Relaxed structures from a DFT study of Se on Si's site in SiGe (F-43m)

They can include metastable forms and reference structures, such as a clean host or a free molecule. Learned potentials proposed many of the starting structures, and made any amorphous part.

A periodic cell (Ge256SeSi255, charge +2), relaxed in r2SCAN:
512
Lattice="0 0 22.1869 -22.1869 0 0 0 -22.1869 0" pbc="T T T"
Ge -19.413 -22.184 -0.001
Ge -2.776 -22.184 -0.001
Ge -16.638 -19.416 -0.001
Ge -11.094 -19.414 -0.001
Ge -5.549 -19.415 -0.001
Ge -0.001 -19.416 -0.001
Ge -8.322 -16.642 0
Ge -2.777 -16.648 -0.001
Ge -11.091 -13.869 -0.001
Ge -5.554 -13.87 -0.001
Ge -8.323 -11.094 -0.001
Ge -16.613 -8.319 -0.001
Ge -11.091 -8.319 -0.001
Ge -19.412 -5.519 -0.001
Ge -13.86 -5.543 0
Ge -8.323 -5.544 -0.001
Ge -16.637 -2.766 0
Ge -11.092 -2.771 0
Ge -13.865 0.002 0
Ge -8.321 0 -0.001
Si -1.416 -12.509 1.348
Si -20.801 -20.8 1.386
Si -15.252 -20.8 1.386
Si -9.707 -20.8 1.386
Si -4.163 -20.8 1.386
Si -18.025 -18.033 1.388
Si -12.48 -18.028 1.387
Si -6.935 -18.028 1.385
Si -1.39 -18.033 1.385
Si -20.801 -15.273 1.386
Si -15.248 -15.259 1.392
Si -9.707 -15.256 1.386
Si -4.166 -15.259 1.38
Si -17.999 -12.508 1.423
Si -12.474 -12.483 1.388
Si -6.94 -12.483 1.385
Se -20.798 -9.705 1.389
Si -15.233 -9.706 1.387
Si -9.707 -9.707 1.386
Si -4.18 -9.707 1.386
Si -17.998 -6.904 1.351
Si -12.474 -6.93 1.385
Si -6.94 -6.93 1.388
Si -1.415 -6.906 1.423
Si -15.248 -4.154 1.381
Si -9.707 -4.158 1.386
Si -4.166 -4.154 1.392
Si -20.8 -4.14 1.387
Si -18.024 -1.38 1.385
Si -12.479 -1.385 1.385
Si -6.935 -1.386 1.387
Si -1.39 -1.381 1.388
Ge -16.638 -22.184 2.775
Ge -0.001 -22.184 2.774
Ge -19.413 -19.416 2.774
Ge -13.865 -19.414 2.774
Ge -8.32 -19.413 2.774
Ge -2.776 -19.416 2.774
Ge -0.003 -16.651 2.776
Ge -16.637 -16.647 2.773
Ge -11.092 -16.642 2.774
Ge -5.549 -16.642 2.776
Ge -19.412 -13.894 2.775
Ge -13.86 -13.87 2.773
Ge -8.323 -13.869 2.774
Ge -2.785 -13.878 2.787
Ge -16.613 -11.094 2.775
Ge -11.091 -11.094 2.774
Ge -5.558 -11.096 2.776
Ge -13.855 -8.317 2.777
Ge -8.323 -8.319 2.774
Ge -2.801 -8.318 2.775
Ge -16.628 -5.534 2.788
Ge -11.091 -5.544 2.775
Ge -5.554 -5.543 2.773
Ge -0.001 -5.519 2.775
Ge -19.41 -2.761 2.777
Ge -13.864 -2.77 2.777
Ge -8.321 -2.771 2.774
Ge -2.777 -2.766 2.774
Ge -11.093 0.001 2.774
Ge -5.549 0.002 2.774
Ge -0.109 -11.202 2.88
Ge -19.303 -8.209 2.884
Si -18.026 -20.8 4.161
Si -12.479 -20.8 4.161
Si -6.935 -20.8 4.161
Si -1.389 -20.8 4.161
Si -20.799 -18.033 4.163
Si -15.25 -18.03 4.163
Si -9.707 -18.028 4.161
Si -4.162 -18.029 4.16
Si -18.018 -15.266 4.17
Si -12.477 -15.257 4.163
Si -6.936 -15.255 4.16
Si -1.388 -15.264 4.161
Si -20.764 -12.508 4.188
Si -15.241 -12.49 4.17
Si -9.707 -12.482 4.161
Si -4.171 -12.481 4.161
Si -17.998 -9.742 4.189
Si -12.474 -9.708 4.163
Si -6.94 -9.705 4.163
Si -1.415 -9.67 4.188
Si -20.836 -6.904 4.189
Si -15.243 -6.932 4.161
Si -9.707 -6.932 4.161
Si -4.173 -6.924 4.17
Si -12.477 -4.158 4.16
Si -6.937 -4.156 4.163
Si -18.026 -4.149 4.161
Si -1.397 -4.148 4.17
Si -20.802 -1.38 4.163
Si -15.252 -1.384 4.16
Si -9.707 -1.385 4.161
Si -4.164 -1.383 4.163
Ge -19.412 -22.184 5.549
Ge -16.639 -19.414 5.548
Ge -11.093 -19.414 5.548
Ge -5.549 -19.414 5.548
Ge -0.001 -19.416 5.549
Ge -13.865 -16.642 5.548
Ge -8.321 -16.642 5.548
Ge -11.092 -13.868 5.548
Ge -8.323 -11.094 5.549
Ge -11.091 -8.318 5.549
Ge -8.321 -5.545 5.548
Ge -11.092 -2.771 5.549
Ge -5.549 -2.771 5.548
Ge -13.865 0.002 5.549
Ge -8.321 0.001 5.548
Ge -2.775 0.002 5.548
Ge -19.414 -16.647 5.55
Ge -2.778 -16.645 5.551
Ge -16.636 -13.871 5.551
Ge -5.552 -13.871 5.551
Ge -0.014 -13.878 5.558
Ge -19.412 -11.094 5.574
Ge -13.86 -11.093 5.55
Ge -2.785 -11.107 5.558
Ge -16.628 -8.305 5.559
Ge -5.554 -8.32 5.55
Ge -0.001 -8.319 5.574
Ge -19.399 -5.534 5.559
Ge -13.861 -5.542 5.552
Ge -2.778 -5.542 5.551
Ge -16.636 -2.767 5.552
Ge 0 -2.766 5.55
Si -20.801 -20.8 6.936
Si -15.252 -20.8 6.935
Si -9.707 -20.8 6.934
Si -4.162 -20.8 6.934
Si -18.025 -18.03 6.937
Si -12.479 -18.028 6.935
Si -6.935 -18.028 6.934
Si -1.387 -18.029 6.935
Si -20.795 -15.259 6.939
Si -15.249 -15.258 6.938
Si -9.707 -15.255 6.934
Si -4.162 -15.255 6.935
Si -18.017 -12.49 6.946
Si -12.477 -12.483 6.937
Si -6.936 -12.48 6.935
Si -1.388 -12.481 6.943
Si -15.248 -9.712 6.939
Si -9.707 -9.707 6.936
Si -4.166 -9.701 6.939
Si -18.026 -6.932 6.944
Si -12.477 -6.933 6.935
Si -6.937 -6.93 6.937
Si -1.397 -6.923 6.946
Si -20.806 -4.154 6.939
Si -15.252 -4.158 6.936
Si -9.707 -4.158 6.935
Si -4.165 -4.155 6.938
Si -18.027 -1.384 6.935
Si -12.479 -1.385 6.934
Si -6.935 -1.385 6.935
Si -1.39 -1.383 6.937
Si -20.8 -9.706 6.954
Ge -19.414 -19.414 8.322
Ge -13.866 -19.414 8.321
Ge -8.321 -19.413 8.321
Ge -2.775 -19.414 8.322
Ge -16.639 -16.642 8.322
Ge -11.093 -16.641 8.321
Ge -5.549 -16.642 8.322
Ge -0.003 -16.642 8.322
Ge -19.414 -13.87 8.327
Ge -13.865 -13.868 8.322
Ge -8.321 -13.868 8.322
Ge -2.778 -13.871 8.325
Ge -16.637 -11.093 8.327
Ge -11.092 -11.093 8.322
Ge -5.549 -11.096 8.322
Ge -0.003 -11.096 8.331
Ge -19.41 -8.317 8.332
Ge -13.864 -8.316 8.323
Ge -8.321 -8.319 8.322
Ge -2.777 -8.32 8.327
Ge -16.636 -5.542 8.326
Ge -11.092 -5.545 8.322
Ge -5.549 -5.545 8.322
Ge 0 -5.543 8.327
Ge -19.41 -2.77 8.323
Ge -13.865 -2.771 8.322
Ge -8.321 -2.772 8.321
Ge -2.775 -2.771 8.322
Ge -16.639 0.002 8.322
Ge -11.093 0.001 8.321
Ge -5.548 0.001 8.321
Ge 0 0.002 8.322
Si -18.027 -20.8 9.708
Si -12.48 -20.8 9.707
Si -6.935 -20.8 9.707
Si -1.388 -20.8 9.708
Si -20.8 -18.028 9.707
Si -15.252 -18.028 9.708
Si -9.707 -18.028 9.707
Si -4.162 -18.028 9.707
Si -18.025 -15.257 9.71
Si -12.479 -15.255 9.708
Si -6.935 -15.254 9.707
Si -1.387 -15.255 9.709
Si -20.799 -12.483 9.713
Si -15.25 -12.483 9.71
Si -9.707 -12.481 9.708
Si -4.162 -12.48 9.709
Si -18.024 -9.708 9.713
Si -12.479 -9.708 9.708
Si -6.935 -9.706 9.708
Si -1.39 -9.705 9.713
Si -20.802 -6.93 9.713
Si -15.252 -6.933 9.71
Si -9.707 -6.932 9.708
Si -4.164 -6.931 9.71
Si -18.027 -4.158 9.71
Si -12.479 -4.159 9.708
Si -6.935 -4.158 9.708
Si -1.39 -4.156 9.71
Si -20.802 -1.385 9.708
Si -15.253 -1.385 9.708
Si -9.707 -1.386 9.707
Si -4.162 -1.385 9.708
Ge -16.639 -19.414 11.094
Ge -11.093 -19.413 11.094
Ge -5.548 -19.414 11.094
Ge -0.001 -19.414 11.093
Ge -19.414 -16.642 11.095
Ge -13.866 -16.641 11.094
Ge -8.321 -16.641 11.094
Ge -2.775 -16.642 11.094
Ge -16.639 -13.868 11.095
Ge -11.093 -13.867 11.094
Ge -5.549 -13.868 11.094
Ge -0.001 -13.869 11.096
Ge -19.413 -11.094 11.096
Ge -13.865 -11.093 11.095
Ge -8.321 -11.094 11.094
Ge -2.776 -11.094 11.096
Ge -16.638 -8.318 11.096
Ge -11.093 -8.319 11.094
Ge -5.549 -8.319 11.095
Ge -0.001 -8.319 11.096
Ge -19.412 -5.544 11.096
Ge -13.865 -5.545 11.095
Ge -8.321 -5.545 11.094
Ge -2.775 -5.545 11.095
Ge -16.639 -2.771 11.095
Ge -11.093 -2.772 11.094
Ge -5.548 -2.772 11.094
Ge 0 -2.771 11.095
Ge -19.413 0.001 11.094
Ge -13.866 0.001 11.094
Ge -8.321 0.001 11.094
Ge -2.775 0.001 11.094
Si -20.801 -20.8 12.48
Si -15.253 -20.8 12.48
Si -9.707 -20.8 12.48
Si -4.162 -20.8 12.48
Si -18.027 -18.028 12.48
Si -12.48 -18.028 12.48
Si -6.935 -18.028 12.479
Si -1.388 -18.028 12.479
Si -20.801 -15.256 12.48
Si -15.253 -15.255 12.48
Si -9.708 -15.255 12.48
Si -4.162 -15.255 12.479
Si -18.026 -12.482 12.48
Si -12.479 -12.481 12.48
Si -6.936 -12.481 12.479
Si -1.389 -12.482 12.48
Si -20.801 -9.707 12.48
Si -15.252 -9.707 12.48
Si -9.707 -9.707 12.48
Si -4.163 -9.707 12.48
Si -18.026 -6.932 12.48
Si -12.479 -6.932 12.48
Si -6.935 -6.932 12.48
Si -1.389 -6.932 12.48
Si -20.801 -4.158 12.48
Si -15.252 -4.158 12.48
Si -9.707 -4.159 12.48
Si -4.162 -4.159 12.48
Si -18.027 -1.385 12.48
Si -12.48 -1.386 12.48
Si -6.935 -1.386 12.48
Si -1.388 -1.385 12.48
Ge -19.413 -19.413 13.867
Ge -13.866 -19.414 13.867
Ge -8.321 -19.414 13.866
Ge -2.775 -19.414 13.866
Ge -16.639 -16.642 13.866
Ge -11.093 -16.641 13.866
Ge -5.548 -16.641 13.866
Ge -0.001 -16.642 13.865
Ge -19.413 -13.869 13.864
Ge -13.865 -13.868 13.866
Ge -8.321 -13.868 13.866
Ge -2.775 -13.868 13.865
Ge -16.638 -11.094 13.864
Ge -11.094 -11.094 13.867
Ge -5.549 -11.094 13.865
Ge -0.001 -11.094 13.864
Ge -19.413 -8.319 13.864
Ge -13.865 -8.319 13.866
Ge -8.32 -8.319 13.867
Ge -2.776 -8.319 13.864
Ge -16.639 -5.545 13.866
Ge -11.093 -5.545 13.866
Ge -5.549 -5.545 13.866
Ge -0.001 -5.544 13.864
Ge -19.414 -2.771 13.866
Ge -13.866 -2.772 13.866
Ge -8.321 -2.772 13.867
Ge -2.775 -2.771 13.866
Ge -16.639 0.001 13.866
Ge -11.093 0.001 13.867
Ge -5.548 0.001 13.866
Ge -0.001 0 13.867
Si -1.39 -15.258 15.249
Si -20.802 -12.483 15.247
Si -4.165 -12.483 15.249
Si -18.024 -9.705 15.247
Si -1.39 -9.708 15.247
Si -20.799 -6.93 15.247
Si -15.25 -6.93 15.25
Si -18.025 -4.156 15.25
Si -18.027 -20.8 15.252
Si -12.48 -20.8 15.253
Si -6.935 -20.801 15.252
Si -1.388 -20.801 15.252
Si -20.802 -18.028 15.252
Si -15.253 -18.028 15.252
Si -9.708 -18.028 15.252
Si -4.163 -18.029 15.251
Si -18.027 -15.255 15.251
Si -12.48 -15.254 15.252
Si -6.936 -15.256 15.251
Si -15.252 -12.48 15.251
Si -9.708 -12.481 15.252
Si -12.48 -9.706 15.252
Si -6.935 -9.708 15.252
Si -9.707 -6.933 15.252
Si -4.162 -6.933 15.251
Si -12.479 -4.158 15.252
Si -6.935 -4.159 15.252
Si -1.387 -4.158 15.251
Si -20.8 -1.386 15.252
Si -15.252 -1.385 15.252
Si -9.707 -1.386 15.253
Si -4.162 -1.386 15.252
Ge -16.639 -19.414 16.638
Ge -11.093 -19.414 16.639
Ge -5.548 -19.414 16.639
Ge -0.001 -19.415 16.638
Ge -19.411 -16.642 16.638
Ge -13.865 -16.642 16.638
Ge -8.321 -16.641 16.639
Ge -2.775 -16.643 16.637
Ge -16.636 -13.871 16.635
Ge -11.093 -13.868 16.638
Ge -5.55 -13.868 16.637
Ge -0.001 -13.87 16.633
Ge -19.411 -11.096 16.629
Ge -13.865 -11.096 16.638
Ge -8.322 -11.094 16.638
Ge -2.777 -11.094 16.633
Ge -16.637 -8.32 16.633
Ge -11.092 -8.32 16.638
Ge -5.549 -8.317 16.638
Ge -0.003 -8.317 16.629
Ge -19.414 -5.543 16.633
Ge -13.865 -5.545 16.638
Ge -8.321 -5.545 16.638
Ge -2.778 -5.542 16.635
Ge -16.639 -2.771 16.638
Ge -11.093 -2.772 16.639
Ge -5.549 -2.771 16.638
Ge -0.003 -2.771 16.638
Ge -19.414 0.002 16.638
Ge -13.866 0.001 16.639
Ge -8.321 0.001 16.639
Ge -2.775 0.001 16.638
Si -20.801 -20.8 18.024
Si -15.253 -20.8 18.025
Si -9.708 -20.8 18.025
Si -4.162 -20.801 18.025
Si -18.027 -18.029 18.025
Si -12.48 -18.028 18.026
Si -6.936 -18.029 18.024
Si -1.39 -18.031 18.022
Si -20.807 -15.259 18.021
Si -15.252 -15.255 18.025
Si -9.708 -15.255 18.025
Si -4.166 -15.259 18.021
Si -18.026 -12.481 18.016
Si -12.478 -12.48 18.025
Si -6.938 -12.483 18.022
Si -1.398 -12.491 18.013
Si -20.801 -9.707 18.007
Si -15.248 -9.701 18.021
Si -9.707 -9.707 18.024
Si -4.166 -9.713 18.021
Si -18.018 -6.924 18.014
Si -12.477 -6.931 18.023
Si -6.936 -6.933 18.025
Si -1.388 -6.932 18.016
Si -20.795 -4.154 18.021
Si -15.249 -4.155 18.022
Si -9.707 -4.159 18.025
Si -4.162 -4.158 18.025
Si -18.025 -1.383 18.023
Si -12.479 -1.385 18.025
Si -6.935 -1.386 18.026
Si -1.388 -1.384 18.025
Ge -0.001 -22.184 19.411
Ge -19.413 -19.416 19.411
Ge -13.865 -19.414 19.412
Ge -8.321 -19.414 19.412
Ge -2.775 -19.415 19.412
Ge -16.636 -16.645 19.409
Ge -11.093 -16.642 19.412
Ge -5.55 -16.643 19.412
Ge -0.001 -16.648 19.41
Ge -19.4 -13.878 19.402
Ge -13.862 -13.871 19.409
Ge -8.322 -13.868 19.412
Ge -2.779 -13.872 19.408
Ge -16.629 -11.107 19.402
Ge -11.091 -11.094 19.411
Ge -5.554 -11.094 19.41
Ge -0.002 -11.095 19.384
Ge -19.412 -8.318 19.386
Ge -13.86 -8.32 19.41
Ge -8.323 -8.319 19.411
Ge -2.785 -8.306 19.402
Ge -16.636 -5.542 19.409
Ge -11.092 -5.545 19.412
Ge -5.552 -5.542 19.409
Ge -0.014 -5.535 19.402
Ge -19.414 -2.766 19.41
Ge -13.865 -2.771 19.412
Ge -8.321 -2.771 19.412
Ge -2.778 -2.768 19.409
Ge -16.639 0.002 19.412
Ge -11.093 0.001 19.413
Ge -5.549 0.001 19.412
Si -18.026 -20.8 20.798
Si -12.479 -20.8 20.799
Si -6.936 -20.801 20.799
Si -1.389 -20.801 20.798
Si -20.802 -18.033 20.797
Si -15.252 -18.029 20.8
Si -9.708 -18.028 20.799
Si -4.165 -18.031 20.797
Si -18.026 -15.264 20.799
Si -12.478 -15.255 20.8
Si -6.938 -15.258 20.797
Si -1.398 -15.267 20.789
Si -20.839 -12.509 20.771
Si -15.244 -12.481 20.799
Si -9.707 -12.482 20.798
Si -4.174 -12.491 20.789
Si -17.999 -9.67 20.772
Si -12.474 -9.705 20.797
Si -6.94 -9.708 20.797
Si -1.416 -9.745 20.771
Si -20.764 -6.905 20.772
Si -15.241 -6.923 20.79
Si -9.707 -6.932 20.798
Si -4.171 -6.932 20.799
Si -12.477 -4.156 20.797
Si -6.936 -4.158 20.8
Si -18.017 -4.147 20.79
Si -1.388 -4.15 20.799
Si -20.799 -1.38 20.797
Si -15.25 -1.383 20.797
Si -9.707 -1.385 20.799
Si -4.162 -1.384 20.8
Ge -19.307 -11.202 22.078
Ge -0.109 -8.213 22.078
Ge -19.411 -16.651 22.184
Ge -13.865 -16.642 22.184
Ge -16.629 -13.878 22.173
Ge -0.002 -13.896 22.185
Ge -13.856 -11.096 22.184
Ge -2.803 -11.095 22.185
Ge -5.558 -8.317 22.184
Ge -2.785 -5.535 22.173
Ge -5.549 -2.771 22.184
Ge -0.003 -2.762 22.184
